Relaxed point defects in La16O25 (P1)

Each is one defect in a periodic cell, named by the atoms that it adds and removes. Nearby atoms may have rearranged, and its site needn't be the most stable one. Unless it was free, the lattice is the bulk crystal's, which may come from another functional.

Ba in place of one La atom (BaLa31O50, charge -1), relaxed in r2SCAN:
82
Lattice="-6.5778 -9.3001 -0.0253 -6.5886 4.6354 -8.0747 6.5688 -4.6664 -8.0765" pbc="T T T"
Ba -1.82 -2.202 -15.9
O -4.362 -6.022 -14.293
O -2.299 -3.803 -13.869
La -4.752 -3.645 -13.902
O -0.816 -0.823 -13.84
O -4.193 -9.308 -12.45
La -8.044 -4.83 -12.372
O -7.42 -7.19 -12.334
La -4.921 -6.988 -12.175
O -4.091 -2.024 -12.217
La -1.648 -2.328 -12.112
O -2.472 -6.759 -11.969
O 0.819 -2.662 -11.99
La -1.873 -9.183 -11.904
O -5.674 -4.704 -11.817
O 0.837 -5.586 -10.27
La 1.47 -1.092 -10.335
O -9.006 -5.578 -10.249
O -2.391 -3.746 -10.247
O -1.064 -0.965 -10.152
La -1.474 -12.538 -10.116
O -0.613 -8.298 -10.051
La -8.157 -7.886 -10.134
La 1.698 -7.895 -10.124
La -4.739 -3.249 -10.113
O -3.877 0.991 -10.054
O -2.728 -10.544 -9.99
O -5.769 -8.015 -10.034
O -6.015 -1.283 -9.971
La -1.515 -5.951 -9.872
La -4.784 3.342 -9.862
O -4.307 -7.917 -9.84
O -5.785 -4.606 -8.392
O 3.959 -4.399 -8.392
La -1.47 -2.465 -8.321
O -8.819 -2.288 -8.339
O 1.029 -2.293 -8.319
La -1.687 -9.313 -8.092
O -2.635 -7.075 -8.071
La -8.235 -4.666 -8.099
La 1.611 -4.679 -8.086
La -4.964 -0.009 -8.085
O -5.762 2.216 -8.073
O -0.552 -11.484 -8.004
O -3.85 -2.207 -7.99
O 2.027 -7.086 -7.905
O -7.651 -7.035 -7.893
La -5.104 -6.824 -7.815
O -10.632 -4.69 -7.79
O -0.817 -4.708 -7.799
La -5.132 -3.359 -6.308
La 4.725 -3.362 -6.293
O -2.75 -10.332 -6.16
O -0.572 -8.202 -6.198
O -1.043 -1.328 -6.221
O -6.033 -1.027 -6.158
O -3.81 1.092 -6.188
La -1.816 -6.115 -6.076
La -8.413 -1.435 -6.071
La 1.462 -1.446 -6.084
O -5.522 -8.347 -6.021
La -5.081 3.207 -6.047
La -8.031 -8.276 -5.85
O -4.21 -5.576 -5.918
O -7.484 -3.781 -5.943
O 2.357 -3.782 -5.918
O -0.897 -4.669 -4.432
O -4.122 -2.552 -4.288
La -4.735 -0.163 -4.287
O -7.363 -6.675 -4.171
La -1.614 -2.333 -4.115
O -2.504 -7.299 -3.951
La -4.942 -6.988 -4.047
O 0.839 -2.064 -3.903
La 1.411 -4.516 -3.818
O -2.36 -0.055 -3.735
La -1.802 -5.74 -2.292
O -5.672 -8.392 -2.187
O -4.362 -5.618 -2.126
O -2.453 -3.403 -2.04
O -0.979 -3.341 -1.905
La -4.744 -7.099 -0.26

Ba in place of one La atom (BaLa31O50, charge +1), loosely relaxed in r2SCAN:
82
Lattice="-6.5778 -9.3001 -0.0253 -6.5886 4.6354 -8.0747 6.5688 -4.6664 -8.0765" pbc="T T T"
La -1.819 -2.212 -15.892
O -4.35 -6.055 -14.271
O -2.247 -3.71 -14.109
O -0.887 -0.921 -14.041
La -4.764 -3.694 -13.933
O -4.191 -9.323 -12.397
O -7.388 -7.301 -12.298
La -8.041 -4.909 -12.346
O -4.125 -2.053 -12.262
La -1.668 -2.275 -12.174
La -4.888 -6.997 -12.133
O -2.443 -6.768 -12.044
O 0.787 -2.66 -12.035
La -1.863 -9.225 -11.916
O -5.681 -4.735 -11.82
O -2.335 -3.698 -10.477
O 0.832 -5.591 -10.304
La 1.478 -1.17 -10.342
O -8.994 -5.665 -10.23
O -1.019 -0.947 -10.17
La -8.124 -7.905 -10.085
La 1.666 -7.923 -10.119
La -1.496 -5.874 -10.122
La -4.742 -3.256 -10.142
O -2.73 -10.622 -9.983
O -0.727 -8.225 -9.966
O -6.043 -1.304 -9.974
O -3.86 0.972 -10.026
O -5.512 -8.035 -9.863
La -4.789 3.31 -9.855
O -4.072 -7.675 -9.702
O -5.818 -4.582 -8.393
O 4.012 -4.62 -8.37
La -1.536 -2.454 -8.371
La -11.349 -2.502 -8.308
O 1.003 -2.391 -8.339
O -8.864 -2.306 -8.314
La -1.647 -9.525 -8.096
La 1.679 -4.713 -8.116
La -8.254 -4.648 -8.11
O -3.871 -2.151 -8.067
La -5.017 -0.028 -8.104
O -5.919 2.231 -8.053
O -0.608 -11.543 -7.998
O -2.335 -4.877 -8.007
O 2.186 -7.055 -7.906
O -7.605 -7.032 -7.857
O -0.831 -4.812 -7.941
O -10.64 -4.729 -7.796
La -5.272 -6.766 -7.711
O -0.524 -8.45 -6.323
La -5.105 -3.38 -6.314
La 4.705 -3.414 -6.256
O -2.772 -10.391 -6.165
O -1.083 -1.401 -6.234
O -6.026 -1.058 -6.157
O -3.83 1.103 -6.23
La 1.421 -1.492 -6.099
La -8.396 -1.448 -6.128
La -5.073 3.192 -6.063
O -5.551 -8.406 -6.005
O 2.348 -3.831 -5.957
Ba -1.819 -6.218 -5.911
O -7.486 -3.792 -5.948
O -4.445 -5.64 -5.83
La -1.481 0.969 -5.812
O -0.893 -4.622 -4.265
O -4.129 -2.586 -4.252
La -4.747 -0.18 -4.319
O -7.397 -6.74 -4.138
La -1.624 -2.359 -4.069
La -4.964 -7.06 -3.993
O 0.835 -2.088 -3.896
La 1.418 -4.54 -3.799
O -2.391 -0.071 -3.752
O -2.544 -7.458 -3.725
La -1.83 -5.752 -2.242
O -5.725 -8.446 -2.134
La -8.055 -7.957 -2.071
O -4.435 -5.621 -2.076
O -2.489 -3.375 -1.931
O -1.026 -3.273 -1.727

Ba in place of one La atom (BaLa31O50, charge +3), loosely relaxed in r2SCAN:
82
Lattice="-6.5778 -9.3001 -0.0253 -6.5886 4.6354 -8.0747 6.5688 -4.6664 -8.0765" pbc="T T T"
La -1.605 -2.161 -15.829
O -4.309 -6.211 -14.263
O -2.12 -3.687 -14.129
O -0.819 -0.904 -13.959
Ba -4.655 -3.666 -13.812
O -4.23 -9.305 -12.402
O -7.427 -7.258 -12.281
La -8.103 -4.911 -12.233
La -4.902 -6.985 -12.149
La -1.6 -2.342 -12.065
La -1.88 -9.229 -11.97
O 0.843 -2.669 -11.983
O -3.939 -1.912 -12.034
O -2.459 -6.727 -11.95
La -5.13 0.128 -11.855
O -5.792 -4.7 -11.766
O -9.016 -5.597 -10.26
O -2.364 -3.784 -10.251
La 1.473 -1.121 -10.33
O -0.658 -8.357 -10.151
O 0.914 -5.623 -10.235
La -8.152 -7.945 -10.088
La -4.725 -3.224 -10.085
O -1.015 -0.981 -10.148
O -2.73 -10.638 -10.009
O -6.032 -1.242 -9.955
O -3.887 1.008 -9.983
O -5.677 -8.034 -9.935
La -1.472 -5.962 -9.856
O -4.222 -7.95 -9.816
La -4.781 3.33 -9.834
O -5.774 -4.595 -8.36
La -1.798 -9.436 -8.251
O 4.03 -4.681 -8.333
La -11.332 -2.499 -8.309
La -1.491 -2.433 -8.292
O -8.816 -2.31 -8.349
O 1.062 -2.302 -8.279
La -8.223 -4.664 -8.101
La 1.593 -4.535 -8.081
La -4.996 -0.034 -8.067
O -0.595 -11.51 -8.024
O -2.657 -7.124 -8.005
O -3.86 -2.183 -7.995
O -5.904 2.248 -8.018
O -7.612 -7.054 -7.895
O 0.942 -7.098 -7.863
O -10.615 -4.734 -7.794
O -0.837 -4.648 -7.791
La -5.133 -6.795 -7.748
O -0.182 -7.641 -7.205
La -1.822 -12.671 -6.284
La -5.142 -3.343 -6.316
O -1.02 -1.349 -6.159
O -3.818 1.108 -6.19
O -2.664 -10.279 -6.146
La -8.407 -1.467 -6.087
O -6.024 -1.045 -6.125
O -5.524 -8.349 -5.997
La -1.89 -5.921 -6.04
O -7.497 -3.774 -5.957
La 1.47 -1.424 -6.026
La -5.022 3.215 -6.015
O -4.206 -5.554 -5.885
O 2.373 -3.766 -5.938
La -1.442 1.002 -5.807
O -0.928 -4.619 -4.367
O -4.113 -2.598 -4.265
La -4.74 -0.159 -4.284
O -2.374 -7.291 -4.053
O -7.333 -6.715 -4.143
La -4.924 -7.044 -4.033
La -1.612 -2.298 -4.038
O 0.845 -2.071 -3.851
O -2.377 -0.052 -3.736
La -1.804 -5.723 -2.26
O -5.666 -8.424 -2.18
O -4.337 -5.65 -2.151
La -4.931 -3.34 -2.207
La -8.016 -7.955 -2.053
O -2.566 -3.301 -1.778
O -1.086 -3.292 -1.748

Ba in place of one La atom (BaLa31O50, charge +2, atomic moments summing to 0.9 μB), loosely relaxed in r2SCAN:
82
Lattice="-6.5778 -9.3001 -0.0253 -6.5886 4.6354 -8.0747 6.5688 -4.6664 -8.0765" pbc="T T T"
La -1.606 -2.161 -15.821
O -4.313 -6.221 -14.265
O -2.113 -3.688 -14.131
O -0.825 -0.897 -13.962
Ba -4.659 -3.68 -13.804
O -4.214 -9.307 -12.42
O -7.449 -7.258 -12.292
La -8.1 -4.917 -12.231
La -4.891 -7 -12.13
La -1.605 -2.352 -12.071
La -1.877 -9.224 -11.98
O -2.45 -6.731 -11.959
O 0.845 -2.67 -11.987
O -3.944 -1.915 -12.038
La -5.129 0.129 -11.856
O -5.8 -4.715 -11.746
O -9.011 -5.602 -10.261
La 1.468 -1.097 -10.347
O -0.657 -8.366 -10.156
O 0.898 -5.629 -10.241
O -2.37 -3.785 -10.245
O -1.026 -0.983 -10.155
La -8.149 -7.946 -10.085
La -4.733 -3.229 -10.084
O -2.736 -10.639 -10.022
O -5.718 -8.034 -9.966
O -6.037 -1.242 -9.957
O -3.885 1.01 -9.984
La -1.48 -5.973 -9.858
O -4.252 -7.959 -9.79
La -4.781 3.331 -9.835
O -5.77 -4.61 -8.367
O -8.822 -2.309 -8.359
La -1.825 -9.428 -8.259
O 4.03 -4.684 -8.343
La -11.327 -2.502 -8.314
La -1.492 -2.429 -8.298
O 1.065 -2.289 -8.291
La -8.215 -4.664 -8.103
La 1.591 -4.528 -8.109
La -4.99 -0.03 -8.061
O -0.601 -11.504 -8.033
O -2.595 -7.113 -7.992
O -3.858 -2.19 -7.998
O -5.905 2.247 -8.027
O 0.951 -7.12 -7.877
O -7.623 -7.04 -7.888
La -5.122 -6.827 -7.792
O -10.616 -4.738 -7.801
O -0.82 -4.632 -7.784
O -0.175 -7.637 -7.221
La -1.831 -12.662 -6.292
La -5.147 -3.354 -6.329
O -1.022 -1.349 -6.164
O -3.821 1.105 -6.203
O -2.671 -10.276 -6.148
La -8.402 -1.466 -6.09
O -6.017 -1.056 -6.131
O -5.522 -8.357 -6.012
La -1.891 -5.91 -6.042
O -7.496 -3.78 -5.961
O 2.368 -3.764 -5.95
La 1.467 -1.428 -6.031
La -5.023 3.213 -6.016
O -4.207 -5.559 -5.898
La -1.45 1.009 -5.825
O -0.921 -4.609 -4.35
O -4.11 -2.606 -4.279
La -4.736 -0.165 -4.287
O -7.33 -6.72 -4.152
O -2.369 -7.294 -4.056
La -4.924 -7.048 -4.053
La -1.616 -2.301 -4.037
O 0.839 -2.069 -3.852
O -2.381 -0.047 -3.74
La -1.809 -5.719 -2.264
O -5.667 -8.422 -2.188
O -4.346 -5.651 -2.165
La -4.941 -3.339 -2.228
La -8.016 -7.948 -2.062
O -2.589 -3.296 -1.771
O -1.109 -3.29 -1.733

Ba in place of one La atom (BaLa31O50, atomic moments summing to 0.9 μB), loosely relaxed in r2SCAN:
82
Lattice="-6.5778 -9.3001 -0.0253 -6.5886 4.6354 -8.0747 6.5688 -4.6664 -8.0765" pbc="T T T"
Ba -1.847 -2.179 -15.855
O -4.361 -6.019 -14.291
O -2.305 -3.802 -13.859
La -4.757 -3.645 -13.897
O -0.826 -0.824 -13.835
O -4.202 -9.325 -12.467
La -8.038 -4.831 -12.374
O -7.416 -7.193 -12.327
La -4.921 -6.986 -12.179
O -4.09 -2.021 -12.213
La -1.65 -2.332 -12.1
O -2.47 -6.762 -11.967
O 0.817 -2.658 -11.995
La -1.879 -9.183 -11.899
O -5.67 -4.708 -11.823
O -9.007 -5.576 -10.25
O 0.829 -5.586 -10.27
La 1.469 -1.1 -10.329
O -2.39 -3.749 -10.242
La -1.478 -12.542 -10.114
La -8.149 -7.888 -10.133
La 1.686 -7.899 -10.126
La -4.742 -3.261 -10.111
O -1.06 -0.963 -10.149
O -3.882 0.997 -10.06
O -2.727 -10.547 -9.987
O -0.615 -8.295 -10.041
O -5.742 -8.013 -10.012
O -6.017 -1.287 -9.966
O -4.28 -7.923 -9.855
La -11.35 -5.942 -9.911
La -1.511 -5.948 -9.881
O -5.792 -4.606 -8.38
O 3.95 -4.398 -8.384
La -1.469 -2.467 -8.325
O -8.831 -2.306 -8.329
O 1.028 -2.3 -8.318
La -1.688 -9.326 -8.088
La -8.241 -4.674 -8.084
La 1.608 -4.676 -8.083
La -4.942 -0.041 -8.084
O -5.819 2.205 -8.096
O -0.558 -11.475 -8.006
O -2.65 -7.058 -8.043
O -3.85 -2.215 -7.986
O 2.047 -7.099 -7.925
O -7.646 -7.035 -7.897
La -5.114 -6.824 -7.804
O -10.653 -4.715 -7.802
O -0.82 -4.714 -7.786
La -5.139 -3.367 -6.3
La 4.721 -3.356 -6.293
O -2.749 -10.333 -6.155
O -0.576 -8.188 -6.202
O -1.05 -1.315 -6.227
O -6.025 -1.033 -6.157
O -3.83 1.106 -6.204
La -1.817 -6.11 -6.076
La -8.411 -1.439 -6.064
La 1.464 -1.439 -6.092
O -5.531 -8.342 -6.01
La -5.102 3.216 -6.048
La -8.037 -8.258 -5.859
O -4.208 -5.575 -5.914
O -7.486 -3.786 -5.933
O 2.354 -3.782 -5.913
O -0.924 -4.671 -4.394
O -4.098 -2.557 -4.27
La -4.752 -0.156 -4.285
O -7.367 -6.671 -4.168
La -1.627 -2.283 -4.155
O -2.505 -7.303 -3.955
La -4.949 -6.979 -4.049
O 0.825 -2.066 -3.91
La 1.426 -4.523 -3.816
O -2.369 -0.049 -3.747
La -1.812 -5.807 -2.277
O -5.672 -8.387 -2.192
O -4.342 -5.613 -2.113
O -2.385 -3.398 -2.011
O -0.938 -3.385 -1.947
La -4.756 -7.108 -0.249
